Relaxed structures: Im-3m Li(110) on C2/m TaSb2(10-1)

16 cells of Li(110) on 4 of TaSb2(10-1), with [1-10] along [111]; the film is strained by +2.8% and −1.9% in the plane and +0.5% along its normal. The learned potential PET-MAD placed the film on the substrate, for up to three pairs of terminations. DFT then relaxed up to 6 Å on each side of the interface, with the rest of the substrate held and the rest of the film rigid, and the same atoms of each slab alone.

The interface (Li80Sb48Ta24), relaxed in r2SCAN+rVV10:
152
Lattice="3.6719 9.3698 0 -11.0156 9.3698 0 0 0 35.84" pbc="T T F"
Sb -1.836 2.496 6.917
Sb -9.179 11.866 6.917
Sb -5.508 11.866 6.917
Sb -1.836 11.866 6.917
Sb -5.506 6.29 7.414
Sb -1.834 6.29 7.414
Sb 1.838 6.29 7.414
Sb -5.506 15.659 7.414
Ta -3.674 4.343 8.345
Ta -0.002 4.343 8.345
Ta -7.346 13.713 8.345
Ta -3.674 13.713 8.345
Ta 0 1.392 8.897
Ta -7.344 10.762 8.897
Ta -3.672 10.762 8.897
Ta 0 10.762 8.897
Sb -9.175 8.525 9.195
Sb -5.503 8.525 9.195
Sb -1.832 8.525 9.195
Sb 1.84 8.525 9.195
Sb -1.837 3.135 10.216
Sb -9.18 12.505 10.216
Sb -5.509 12.505 10.216
Sb -1.837 12.505 10.216
Sb -3.673 5.812 10.784
Sb -0.001 5.812 10.784
Sb -7.345 15.182 10.784
Sb -3.673 15.182 10.784
Sb 0.001 0.313 11.515
Sb -7.343 9.683 11.515
Sb -3.671 9.683 11.515
Sb 0.001 9.683 11.515
Ta -5.508 7.598 12.104
Ta -1.836 7.598 12.104
Ta 1.836 7.598 12.104
Ta -5.508 16.968 12.104
Ta -1.824 4.593 12.771
Ta -9.173 13.955 12.762
Ta -5.51 13.956 12.775
Ta -1.843 13.958 12.768
Sb 0 2.483 13.296
Sb -7.327 11.841 13.317
Sb -3.691 11.845 13.312
Sb 0.007 11.868 13.316
Sb -7.35 6.414 14.04
Sb -7.343 15.793 14.043
Sb -3.665 6.41 14.059
Sb 0.006 6.428 14.058
Sb -9.189 9.055 14.638
Sb 1.833 9.068 14.645
Sb -5.509 9.035 14.656
Sb -1.824 9.06 14.66
Sb -9.148 13.004 15.499
Sb -1.885 13.002 15.532
Sb -1.767 3.65 15.559
Sb -5.52 13.027 15.583
Ta 0.015 1.464 15.941
Ta -7.322 10.825 15.985
Ta -3.728 10.811 15.957
Ta 0.031 10.896 15.966
Ta -7.375 7.893 16.538
Ta -3.629 7.888 16.592
Ta 0.013 7.931 16.602
Ta -7.356 17.265 16.566
Sb 1.843 5.905 17.353
Li -3.67 4.219 17.544
Sb -5.618 5.982 17.494
Sb -5.516 15.329 17.539
Sb -1.775 6.055 17.727
Sb -9.176 9.675 17.915
Sb -1.827 9.79 17.853
Sb 1.872 9.771 17.866
Sb -5.509 9.65 17.959
Li -9.286 12.473 18.119
Li -1.367 3.167 18.213
Li -2.303 12.466 18.219
Li -5.395 12.45 18.26
Li -7.432 14.412 19.326
Li -4.367 7.441 19.438
Li 1.605 7.71 19.43
Li 0.065 11.043 19.427
Li 0.267 5.285 19.468
Li -7.291 8.025 19.495
Li -3.698 14.621 19.496
Li -6.518 17.106 19.538
Li -1.366 7.973 19.632
Li -7.445 10.99 19.564
Li 0.008 1.313 19.73
Li -3.561 10.379 19.873
Li -2.515 5.257 20.382
Li -1.305 13.185 21.447
Li 0.979 3.474 21.648
Li -5.893 9.668 21.711
Li -1.956 2.777 21.819
Li -9.133 9.418 21.776
Li -4.147 12.542 21.779
Li -5.253 15.542 21.802
Li 2.168 9.127 21.857
Li -1.056 10.029 21.913
Li -7.093 12.715 21.899
Li -8.248 15.572 21.918
Li -6.012 6.613 21.97
Li -0.234 6.84 22.037
Li -3.288 7.923 22.068
Li -0.35 2.128 24.322
Li -3.563 3.299 24.322
Li -1.039 5.056 24.322
Li -4.252 6.227 24.322
Li 1.486 6.813 24.322
Li -7.464 7.398 24.322
Li -1.727 7.984 24.322
Li -4.94 9.155 24.322
Li 0.797 9.741 24.322
Li -8.153 10.326 24.322
Li -2.416 10.912 24.322
Li -5.628 12.083 24.322
Li -8.841 13.255 24.322
Li -3.104 13.84 24.322
Li -6.317 15.011 24.322
Li -7.005 17.939 24.322
Li -1.962 2.704 26.749
Li 0.563 4.461 26.749
Li -2.65 5.632 26.749
Li -5.863 6.804 26.749
Li -0.126 7.389 26.749
Li -9.076 7.975 26.749
Li -3.339 8.56 26.749
Li 2.399 9.146 26.749
Li -6.551 9.732 26.749
Li -0.814 10.317 26.749
Li -9.764 10.903 26.749
Li -4.027 11.488 26.749
Li -7.24 12.66 26.749
Li -1.503 13.245 26.749
Li -4.716 14.416 26.749
Li -7.928 15.588 26.749
Li -0.36 2.126 29.123
Li -3.573 3.297 29.123
Li -1.048 5.054 29.123
Li -4.261 6.225 29.123
Li 1.476 6.81 29.123
Li -7.474 7.396 29.123
Li -1.737 7.982 29.123
Li -4.95 9.153 29.123
Li 0.788 9.739 29.123
Li -8.163 10.324 29.123
Li -2.425 10.91 29.123
Li -5.638 12.081 29.123
Li -8.851 13.252 29.123
Li -3.114 13.838 29.123
Li -6.327 15.009 29.123
Li -7.015 17.937 29.123

The strained slab of Im-3m Li(110) alone (Li80), relaxed in r2SCAN+rVV10:
80
Lattice="3.6719 9.3698 0 -11.0156 9.3698 0 0 0 23.04" pbc="T T F"
Li -0.36 2.152 6.721
Li -3.573 3.323 6.721
Li -1.048 5.08 6.721
Li -4.261 6.251 6.721
Li 1.476 6.837 6.721
Li -7.474 7.422 6.721
Li -1.737 8.008 6.721
Li -4.95 9.179 6.721
Li 0.788 9.765 6.721
Li -8.163 10.351 6.721
Li -2.425 10.936 6.721
Li -5.638 12.107 6.721
Li -8.851 13.278 6.721
Li -3.114 13.864 6.721
Li -6.327 15.035 6.721
Li -7.015 17.963 6.721
Li -1.96 2.734 9.094
Li 0.564 4.491 9.094
Li -2.649 5.662 9.094
Li -5.862 6.833 9.094
Li -0.124 7.419 9.094
Li -9.074 8.005 9.094
Li -3.337 8.59 9.094
Li 2.4 9.176 9.094
Li -6.55 9.761 9.094
Li -0.813 10.347 9.094
Li -9.763 10.933 9.094
Li -4.026 11.518 9.094
Li -7.239 12.69 9.094
Li -1.501 13.275 9.094
Li -4.714 14.446 9.094
Li -7.927 15.617 9.094
Li -0.35 2.153 11.517
Li -3.563 3.324 11.517
Li -1.038 5.081 11.517
Li -4.251 6.252 11.517
Li 1.486 6.838 11.517
Li -7.464 7.424 11.517
Li -1.727 8.009 11.517
Li -4.94 9.18 11.517
Li 0.798 9.766 11.517
Li -8.152 10.352 11.517
Li -2.415 10.937 11.517
Li -5.628 12.108 11.517
Li -8.841 13.28 11.517
Li -3.104 13.865 11.517
Li -6.317 15.037 11.517
Li -7.005 17.965 11.517
Li -1.961 2.729 13.945
Li 0.563 4.486 13.945
Li -2.65 5.657 13.945
Li -5.863 6.829 13.945
Li -0.125 7.414 13.945
Li -9.075 8 13.945
Li -3.338 8.585 13.945
Li 2.399 9.171 13.945
Li -6.551 9.757 13.945
Li -0.814 10.342 13.945
Li -9.764 10.928 13.945
Li -4.027 11.514 13.945
Li -7.24 12.685 13.945
Li -1.502 13.27 13.945
Li -4.715 14.442 13.945
Li -7.928 15.613 13.945
Li -0.36 2.151 16.319
Li -3.572 3.322 16.319
Li -1.048 5.079 16.319
Li -4.261 6.25 16.319
Li 1.476 6.836 16.319
Li -7.474 7.421 16.319
Li -1.737 8.007 16.319
Li -4.95 9.178 16.319
Li 0.788 9.764 16.319
Li -8.162 10.349 16.319
Li -2.425 10.935 16.319
Li -5.638 12.106 16.319
Li -8.851 13.277 16.319
Li -3.114 13.863 16.319
Li -6.326 15.034 16.319
Li -7.015 17.962 16.319
